Relaxed surfaces of BaY2F6O2 (C2/m)

Miller indices refer to the conventional cell with roughly a = 6.8 Å, b = 11.2 Å, c = 4.2 Å, beta = 99.7°. A slab's termination, or an adsorbate's site, needn't be the most stable one. Unless it was free, the lattice is the bulk crystal's, which may come from another functional.

A (100) slab (4 Ba, 24 F, 8 O and 8 Y atoms), relaxed in r2SCAN+rVV10 with the first 18 atoms held:
44
Lattice="4.2029 0 0 0 11.0695 0 0 0 28.7808" pbc="T T F"
O 1.083 0 12.547
Y 1.834 2.073 12.653
F 3.936 2.75 12.653
Ba 3.936 5.535 12.653
F 3.936 8.32 12.653
Y 1.834 8.996 12.653
O 2.585 0 12.759
F 1.834 4 13.931
F 1.834 7.07 13.931
F 1.567 1.535 14.85
F 1.567 9.534 14.85
O 0.816 5.535 16.022
Ba 3.669 0 16.128
F 3.669 2.785 16.128
Y 1.567 3.461 16.128
Y 1.567 7.608 16.128
F 3.669 8.285 16.128
O 2.318 5.535 16.234
F 2.008 1.622 7.964
F 2.008 9.448 7.964
O 1.327 5.535 8.61
O 2.827 5.535 8.792
Ba 4.124 0 9.153
Y 2.012 3.473 9.155
Y 2.012 7.597 9.155
F 4.112 2.88 9.367
F 4.112 8.19 9.367
F 2.029 1.57 10.495
F 2.029 9.499 10.495
F 1.859 4.084 11.325
F 1.859 6.986 11.325
F 1.542 1.451 17.456
F 1.542 9.619 17.456
F 1.372 3.965 18.286
F 1.372 7.105 18.286
F 3.492 2.655 19.414
F 3.492 8.415 19.414
Y 1.389 2.062 19.626
Ba 3.48 5.535 19.627
Y 1.389 9.007 19.626
O 0.575 0 19.989
O 2.074 0 20.171
F 1.393 3.913 20.817
F 1.393 7.156 20.817

A (001) slab (3 Ba, 18 F, 6 O and 6 Y atoms), relaxed in r2SCAN+rVV10 with the first 11 atoms held:
33
Lattice="6.5407 0 0 -2.8263 5.8985 0 0 0 27.0335" pbc="T T F"
F 4.012 1.211 12.091
F -0.641 4.142 12.091
Ba 3.543 5.626 12.091
O 1.574 2.5 13.429
F 4.077 3.593 14.088
F 1.479 5.229 14.088
Y 3.354 1.435 14.186
Y -0.155 3.645 14.186
F 5.663 1.487 14.284
F -1.106 5.75 14.284
O 1.625 2.581 14.943
F 4.424 1.457 7.955
F -0.598 4.62 7.955
Ba 0.117 0.186 8.305
O 1.64 2.604 9.1
Y 3.552 1.698 9.937
Y -0.004 3.937 9.937
F 4.202 3.881 9.948
F 1.684 5.466 9.948
F 1.917 0.125 10.249
F -0.716 1.783 10.249
O 1.737 2.759 10.603
Ba 3.251 5.163 16.237
F 3.885 0.989 16.297
F -0.786 3.931 16.297
O 0.993 1.577 17.577
F 3.816 3.159 17.884
F 1.2 4.806 17.884
Y 3.064 0.974 18.343
Y -0.445 3.184 18.343
O 1.212 1.924 19.033
F 4.991 1.427 19.241
F -0.87 5.118 19.241
